Relaxed surfaces of TaNi2Hf3 (Fd-3m)

Miller indices refer to the conventional cell with roughly a = 11.8 Å. A slab's termination, or an adsorbate's site, needn't be the most stable one. Unless it was free, the lattice is the bulk crystal's, which may come from another functional.

A (111) slab (24 Hf, 16 Ni and 8 Ta atoms), relaxed in r2SCAN with the first 17 atoms held:
48
Lattice="8.3741 0 0 -4.187 7.2522 0 0 0 27.1223" pbc="T T F"
Hf 4.671 0.28 11.867
Hf 7.89 0.28 11.867
Hf 6.281 3.067 11.867
Ta -2.094 6.043 12.326
Hf 2.094 1.768 12.785
Hf 0.484 4.555 12.785
Hf 3.703 4.555 12.785
Ni -2.094 4.481 14.337
Ni -3.447 6.825 14.337
Ni -0.74 6.825 14.337
Hf -0.484 2.138 14.494
Hf 4.671 2.138 14.494
Hf 2.094 6.603 14.494
Ni 2.094 3.626 14.942
Ta 2.094 1.209 15.744
Ta 0 4.835 15.744
Ta 4.187 4.835 15.744
Hf 2.094 1.648 7.553
Hf 0.381 4.615 7.553
Hf 3.806 4.615 7.553
Ni -0.592 2.076 7.73
Ni 4.779 2.076 7.73
Ni 2.094 6.727 7.73
Ni -2.094 6.043 8.336
Ta -2.094 3.648 8.943
Ta -4.168 7.241 8.943
Ta -0.019 7.241 8.943
Ni 6.281 1.209 9.847
Hf 0.498 2.705 10.068
Hf 3.689 2.705 10.068
Hf 2.094 5.468 10.068
Ni 2.094 0.432 10.332
Ni -0.672 5.223 10.332
Ni 4.859 5.223 10.332
Ni -2.094 6.043 16.52
Hf 4.653 0.269 16.968
Hf 7.908 0.269 16.968
Hf 6.281 3.088 16.968
Ni 0.75 2.851 17.172
Ni 3.437 2.851 17.172
Ni 2.094 5.177 17.172
Hf 2.094 0.642 18.719
Hf -0.491 5.118 18.719
Hf 4.678 5.118 18.719
Ta 2.094 3.626 19.196
Hf -0.508 2.124 19.471
Hf 4.696 2.124 19.471
Hf 2.094 6.631 19.471

A (110) slab (36 Hf, 24 Ni and 12 Ta atoms), relaxed in r2SCAN with the first 24 atoms held:
72
Lattice="8.3741 0 0 0 11.8427 0 0 0 26.208" pbc="T T F"
Ni 2.094 5.398 11.687
Ni 6.281 6.445 11.687
Hf 4.671 1.48 11.943
Hf 7.89 1.48 11.943
Hf 0.484 10.362 11.943
Hf 3.703 10.362 11.943
Ta 2.094 2.961 12.427
Ta 6.281 8.882 12.427
Hf 4.671 4.441 12.912
Hf 7.89 4.441 12.912
Hf 0.484 7.402 12.912
Hf 3.703 7.402 12.912
Ni 2.094 0.524 13.168
Ni 6.281 11.319 13.168
Ta 0 0 14.521
Ta 4.187 0 14.521
Hf 6.281 2.165 14.521
Ni 0.74 2.437 14.521
Ni 3.447 2.437 14.521
Hf 2.094 5.126 14.521
Hf 6.281 6.717 14.521
Ni 4.927 9.406 14.521
Ni 7.634 9.406 14.521
Hf 2.094 9.677 14.521
Ni 2.094 0.386 7.906
Hf 4.573 4.481 7.9
Hf 7.988 4.481 7.9
Hf 0.386 7.362 7.9
Hf 3.801 7.362 7.9
Ni 6.281 11.457 7.906
Ta 2.094 2.886 8.233
Ta 6.281 8.956 8.233
Hf 4.661 1.536 8.682
Hf 7.901 1.536 8.682
Hf 0.474 10.306 8.682
Hf 3.713 10.306 8.682
Ni 2.094 5.363 8.937
Ni 6.281 6.479 8.937
Hf 2.094 0.731 10.331
Ni 0.784 3.465 10.33
Ni 3.403 3.465 10.33
Hf 6.281 3.74 10.286
Hf 2.094 8.102 10.286
Ni 4.971 8.378 10.33
Ni 7.59 8.378 10.33
Hf 6.281 11.112 10.331
Ta 0 5.921 10.376
Ta 4.187 5.921 10.376
Ni 2.094 0.482 15.905
Ni 6.281 11.36 15.905
Hf 4.697 4.442 16.18
Hf 7.864 4.442 16.18
Hf 0.51 7.401 16.18
Hf 3.677 7.401 16.18
Ta 2.094 2.955 16.575
Ta 6.281 8.888 16.575
Hf 4.723 1.444 17.177
Hf 7.838 1.444 17.177
Hf 0.536 10.398 17.177
Hf 3.651 10.398 17.177
Ni 2.094 5.448 17.387
Ni 6.281 6.395 17.387
Ni 0.572 3.456 18.456
Ni 3.615 3.456 18.456
Ni 4.759 8.387 18.456
Ni 7.802 8.387 18.456
Hf 2.094 0.905 18.619
Ta 0 5.921 18.603
Ta 4.187 5.921 18.603
Hf 6.281 10.938 18.619
Hf 6.281 3.613 18.807
Hf 2.094 8.229 18.807

A (100) slab (24 Hf, 16 Ni and 8 Ta atoms), relaxed in r2SCAN with the first 19 atoms held:
48
Lattice="8.3741 0 0 0 8.3741 0 0 0 26.571" pbc="T T F"
Ni 0.74 4.187 11.508
Ni 3.447 4.187 11.508
Hf 6.281 4.187 11.78
Hf 4.671 1.609 12.465
Hf 7.89 1.609 12.465
Hf 4.671 6.765 12.465
Hf 7.89 6.765 12.465
Hf 2.094 0 13.15
Ni 2.094 2.834 13.421
Ni 2.094 5.54 13.421
Ta 0 4.187 13.945
Ta 4.187 4.187 13.945
Ni 6.281 2.834 14.469
Ni 6.281 5.54 14.469
Hf 6.281 0 14.74
Hf 0.484 1.609 15.425
Hf 3.703 1.609 15.425
Hf 0.484 6.765 15.425
Hf 3.703 6.765 15.425
Ta 0.144 0 8.025
Ta 4.043 0 8.025
Ni 6.281 1.263 7.969
Ni 6.281 7.111 7.969
Ni 2.094 1.318 8.706
Ni 2.094 7.056 8.706
Hf 2.094 4.187 8.794
Hf 4.649 2.629 9.452
Hf 7.912 2.629 9.452
Hf 4.649 5.746 9.452
Hf 7.912 5.746 9.452
Hf 6.281 0 10.145
Ni 0.621 0 10.435
Ni 3.566 0 10.435
Ta 2.094 2.095 11.018
Ta 2.094 6.279 11.018
Hf 2.094 4.187 16.126
Ni 4.94 4.187 16.381
Ni 7.621 4.187 16.381
Ta 6.281 2.035 16.994
Ta 6.281 6.339 16.994
Ni 4.685 0 17.3
Ni 7.876 0 17.3
Hf 2.094 0 17.655
Hf 0.481 2.642 18.343
Hf 3.706 2.642 18.343
Hf 0.481 5.733 18.343
Hf 3.706 5.733 18.343
Hf 6.281 4.187 18.959

A (311) slab (36 Hf, 24 Ni and 12 Ta atoms), relaxed in r2SCAN with the first 26 atoms held:
72
Lattice="8.3741 0 0 -4.187 13.8868 0 0 0 25.5388" pbc="T T F"
Hf 2.094 8.498 10.897
Ta -2.094 10.731 11.071
Hf 2.094 12.963 11.244
Ni -3.447 12.848 11.49
Ni -0.74 12.848 11.49
Hf -0.484 1.701 11.724
Hf 4.671 1.701 11.724
Hf 2.094 3.448 11.79
Ni 6.281 6.574 11.806
Hf 0.484 10.538 12.616
Hf 3.703 10.538 12.616
Ni 2.094 6.127 12.753
Ta 2.094 0.631 12.856
Ta 0 7.575 12.856
Ta 4.187 7.575 12.856
Ni -2.094 9.022 12.959
Hf -0.484 4.612 13.096
Hf 4.671 4.612 13.096
Ni 2.094 8.575 13.907
Hf -2.094 11.701 13.922
Hf 0.484 13.449 13.989
Hf 3.703 13.449 13.989
Ni 0.74 2.302 14.222
Ni 3.447 2.302 14.222
Hf 6.281 2.186 14.468
Ta 2.094 4.419 14.641
Ta 6.281 3.232 7.775
Hf 2.094 5.386 7.819
Ni -0.534 5.227 8.196
Ni 4.721 5.227 8.196
Hf 0.477 8.078 8.26
Hf 3.71 8.078 8.26
Hf -2.094 9.906 8.264
Ni 2.094 12.796 8.651
Hf 0.498 2.981 9.044
Hf 3.689 2.981 9.044
Ta -2.094 6.981 9.163
Ta 0.009 0.044 9.299
Ta 4.179 0.044 9.299
Ni 6.281 1.497 9.448
Ni -2.094 12.458 9.371
Hf 0.47 10.921 9.475
Hf 3.717 10.921 9.475
Ni 2.094 0.973 10.296
Hf 6.281 4.152 10.406
Hf 0.478 5.888 10.458
Hf 3.709 5.888 10.458
Ni -0.739 8.584 10.626
Ni 4.926 8.584 10.626
Hf 6.281 6.599 14.803
Ni 0.758 6.57 15.066
Ni 3.429 6.57 15.066
Hf -0.471 9.262 15.242
Hf 4.658 9.262 15.242
Ni 2.094 0.241 15.433
Hf 2.094 11.045 15.443
Ni 2.094 13.666 16.07
Hf -0.46 4.203 16.226
Hf 4.647 4.203 16.226
Ni 2.094 2.681 16.336
Ta 0.021 1.227 16.411
Ta 4.166 1.227 16.411
Ta 2.094 8.129 16.57
Hf -0.494 12.176 16.692
Hf 4.681 12.176 16.692
Ni 6.281 2.331 17.056
Hf -0.485 7.026 17.407
Hf 4.672 7.026 17.407
Ni 0.54 9.942 17.413
Ni 3.647 9.942 17.413
Hf 2.094 5.262 17.459
Hf -2.094 9.736 17.815

A (331) slab (48 Hf, 32 Ni and 16 Ta atoms), relaxed in r2SCAN with the first 41 atoms held:
96
Lattice="8.3741 0 0 4.187 18.2509 0 0 0 26.4963" pbc="T T F"
Hf 4.671 14.297 11.261
Hf 7.89 14.297 11.261
Ta 4.187 6.724 11.393
Ta 8.374 6.724 11.393
Ta 10.468 15.849 11.393
Hf 4.671 17.401 11.525
Hf 7.89 17.401 11.525
Hf 6.281 4.616 11.89
Hf 3.703 11.416 11.94
Hf 8.859 11.416 11.94
Ni 3.447 4.352 11.952
Ni 9.115 4.352 11.952
Hf 2.094 1.735 12.569
Ni 6.281 7.544 12.59
Ni 10.468 13.647 12.673
Ni 2.094 6.525 12.83
Ta 6.281 10.086 12.751
Hf 6.281 0.187 12.934
Ni 6.281 12.628 12.913
Hf 3.703 8.756 13.563
Hf 8.859 8.756 13.563
Hf 6.281 15.556 13.613
Ni 9.115 15.82 13.551
Ni 11.821 15.82 13.551
Hf 4.671 2.771 13.978
Hf 7.89 2.771 13.978
Ta 2.094 4.323 14.11
Ta 4.187 13.448 14.11
Ta 8.374 13.448 14.11
Hf 4.671 5.875 14.242
Hf 7.89 5.875 14.242
Hf 10.468 11.34 14.607
Ni 4.927 11.076 14.669
Ni 7.634 11.076 14.669
Hf 4.671 18.14 14.657
Hf 7.89 18.14 14.657
Hf 6.281 8.459 15.286
Ni 10.468 14.268 15.307
Ni 2.094 2.12 15.39
Ta 10.468 16.81 15.468
Ni 6.281 1.101 15.63
Hf 2.094 4.992 7.749
Hf 6.281 2.195 8.126
Ni 3.657 2.502 8.36
Ni 8.904 2.502 8.36
Hf 3.728 7.567 8.553
Hf 8.833 7.567 8.553
Ta 6.281 9.315 8.714
Ta 0.03 0.06 8.807
Ta 4.157 0.06 8.807
Hf 3.688 10.6 8.988
Hf 8.873 10.6 8.988
Hf 4.705 4.763 9.178
Hf 7.856 4.763 9.178
Hf 6.281 15.963 9.182
Ni 8.921 15.931 9.484
Ni 12.014 15.931 9.484
Ni 2.094 0.751 9.919
Ni 6.281 6.994 9.907
Hf 10.468 13.324 9.858
Ta 2.094 3.36 10.088
Hf 6.281 11.839 10.139
Ni 10.468 18.083 10.064
Ni 2.094 5.963 10.176
Hf 4.706 2.033 10.821
Hf 7.855 2.033 10.821
Ni 4.965 9.091 10.842
Ni 7.596 9.091 10.842
Hf 2.094 8.811 10.922
Hf 2.094 6.997 15.641
Ni 6.281 13.28 15.614
Ni 3.459 4.373 16.262
Ni 9.102 4.373 16.262
Hf 4.691 15.485 16.323
Hf 7.87 15.485 16.323
Hf 6.281 4.005 16.393
Ta 4.151 1.912 16.75
Ta 8.41 1.912 16.75
Hf 3.707 9.601 16.698
Hf 8.854 9.601 16.698
Ta 6.281 11.063 16.811
Hf 3.698 12.682 16.984
Hf 8.864 12.682 16.984
Ni 9.091 17.797 17.256
Ni 11.844 17.797 17.256
Hf 4.676 6.56 17.442
Hf 7.885 6.56 17.442
Hf 6.281 18.186 17.446
Ni 6.281 8.677 17.706
Ni 2.094 2.944 17.845
Hf 10.468 15.252 17.82
Ni 2.094 7.902 17.912
Ni 6.281 1.892 18.095
Ta 2.094 5.419 18.165
Hf 4.471 3.727 18.867
Hf 8.09 3.727 18.867

A (210) slab (48 Hf, 32 Ni and 16 Ta atoms), relaxed in r2SCAN with the first 36 atoms held:
96
Lattice="11.8427 0 0 -5.9214 13.2406 0 0 0 25.8266" pbc="T T F"
Hf -2.165 8.606 11.044
Hf 5.126 8.606 11.044
Ni -0.524 13.006 11.004
Ni -0.524 4.206 11.085
Hf 4.441 2.599 11.351
Ni 2.437 7.323 11.472
Ta 2.961 0 11.706
Hf 7.402 1.68 11.657
Ta 0 6.62 11.706
Hf 4.441 11.561 11.756
Ni -2.437 5.918 11.94
Hf -4.441 10.642 12.062
Ni 0.524 9.034 12.328
Ni 0.524 0.234 12.409
Hf 2.165 4.634 12.368
Hf 6.717 4.634 12.368
Hf 1.48 11.867 12.675
Ni 9.406 3.351 12.796
Ta 0 2.648 13.03
Ta 2.961 9.268 13.03
Hf -1.48 10.948 12.981
Hf 7.402 7.589 13.08
Ni 2.437 1.946 13.265
Hf 4.441 6.67 13.386
Hf 5.126 0.662 13.692
Hf 9.677 0.662 13.692
Ni -0.524 5.062 13.652
Ni 5.398 9.503 13.733
Hf -1.48 7.895 13.999
Ni -3.484 12.619 14.12
Hf 1.48 6.976 14.305
Hf 4.441 3.617 14.404
Ta 8.882 5.296 14.354
Ta 5.921 11.917 14.354
Ni 3.484 11.214 14.589
Hf 7.402 2.697 14.71
Ta 6.011 5.212 7.905
Ni 3.622 5.802 7.937
Hf 1.415 10.384 7.872
Hf 3.678 3.234 8.339
Ni 8.435 4.642 8.252
Hf -1.423 9.635 8.33
Hf -0.827 3.349 8.563
Ni -0.452 12.185 8.646
Ni 5.42 7.675 8.664
Hf 4.344 10.587 8.794
Ta 5.964 1.403 9.039
Ta 2.886 8.014 9.008
Ni 8.457 2.024 9.1
Hf -1.456 6.284 9.056
Hf 7.305 9.546 9.108
Hf 1.44 5.321 9.333
Ni 3.57 0.698 9.423
Hf -4.991 12.63 9.639
Hf 2.188 12.638 9.649
Ni 0.446 8.137 9.67
Ni 6.338 3.756 9.767
Hf 7.44 6.579 9.97
Ni -2.536 11.269 10.039
Hf 4.375 5.658 10.312
Hf 1.489 2.294 10.38
Ta 8.894 3.978 10.458
Ta 0.067 10.619 10.452
Ni 2.525 9.91 10.633
Hf 10.435 1.287 10.682
Ni 0.56 1.112 14.952
Ni 6.373 5.386 15.006
Hf -3.726 9.967 15.033
Hf 0.771 9.955 15.004
Hf 1.453 3.976 15.335
Ni 3.472 8.688 15.428
Hf 10.371 3.017 15.632
Ta 5.92 7.925 15.598
Ta 3.048 1.236 15.731
Hf 1.563 12.916 15.797
Ni 8.425 7.265 15.861
Hf -1.462 11.932 16.119
Ni 5.615 1.515 16.193
Ni 5.38 10.361 16.332
Hf -0.745 5.91 16.399
Hf 3.751 5.937 16.381
Hf 4.476 13.226 16.676
Ni 8.314 4.605 16.755
Ni 3.406 3.338 16.902
Hf -4.505 12.287 16.889
Ta 5.871 3.912 17.017
Hf -1.478 8.851 17.007
Ta 2.96 10.578 17.03
Hf 1.657 8.004 17.283
Hf 0.788 1.983 17.405
Ni 6.527 6.338 17.374
Ni 0.483 10.544 17.365
Hf 8.192 2.173 17.591
Hf 7.395 9.091 17.813
Ta 8.835 6.578 18.123
Hf 4.6 8.197 18.122
